Relaxed structures from a DFT study of the aqueous oxidation of the Ge-H bond of GeH(SiH3)(OH)-H (a cluster model of SiGe) by HO2⁻; 3 further explicit waters

They can include metastable forms and fragments. Learned potentials proposed many of the starting structures.

The reactants' complex (1 Ge, 13 H, 6 O and 1 Si atoms, charge -1, singlet), relaxed in B3LYP-D4 in a continuum of water:
21
pbc="F F F"
O -0.673 0.184 -0.277
Ge -1.172 -0.602 -1.797
Si 0.204 -2.53 -2.192
H -1.042 0.413 -2.966
O 0.243 2.551 -0.323
O 0.036 2.945 1.056
O -2.421 0.367 1.672
O 1.958 1.471 2.267
O 1.311 -0.831 1.012
H -0.154 1.591 -0.347
H -2.668 -1.009 -1.693
H 1.631 -2.137 -2.336
H 0.098 -3.489 -1.059
H -0.208 -3.237 -3.436
H 0.767 2.462 1.531
H -2.238 1.236 2.059
H -1.764 0.293 0.908
H 1.781 0.587 1.841
H 2.851 1.716 1.983
H 0.506 -0.474 0.49
H 0.954 -1.506 1.607

The products' complex (1 Ge, 13 H, 6 O and 1 Si atoms, charge -1, singlet), relaxed in B3LYP-D4 in a continuum of water:
21
pbc="F F F"
O 2.157 -0.433 0.935
Ge 1.074 0.945 0.398
Si 1.163 1.096 -2.001
H -1.72 1.222 -0.078
O -0.579 0.608 0.92
O -2.429 1.593 -0.69
O -1.294 -1.798 0.212
O 1.187 -2.662 -0.484
O -1.093 0.881 3.472
H 1.914 -1.254 0.448
H 1.678 2.141 1.174
H 0.378 -0.018 -2.595
H 0.587 2.383 -2.472
H 2.564 1.002 -2.492
H -2.575 0.896 -1.346
H -1.907 -1.69 -0.53
H -1.039 -0.851 0.487
H 0.246 -2.396 -0.307
H 1.316 -2.511 -1.432
H -0.75 0.078 3.891
H -0.877 0.769 2.489

An intermediate (1 Ge, 13 H, 6 O and 1 Si atoms, charge -1, singlet), relaxed in B3LYP-D4 in a continuum of water:
21
pbc="F F F"
O 2.015 0.196 -0.999
Ge 0.607 -0.17 0.364
Si 2.152 -0.838 2.06
H -0.008 -1.222 -0.581
O -1.056 -0.715 1.563
O -1.205 0.204 2.681
O -3.029 0.008 -0.058
O 0.591 0.804 -3.149
O -2.036 1.354 -2.315
H 2.572 0.945 -0.736
H 0.063 1.273 0.36
H 2.776 -2.135 1.679
H 1.511 -1.016 3.392
H 3.247 0.159 2.205
H -0.774 -0.271 3.412
H -3.503 -0.8 -0.302
H -2.307 -0.294 0.571
H 1.172 0.573 -2.362
H 0.623 0.023 -3.722
H -1.115 1.091 -2.538
H -2.294 0.83 -1.524
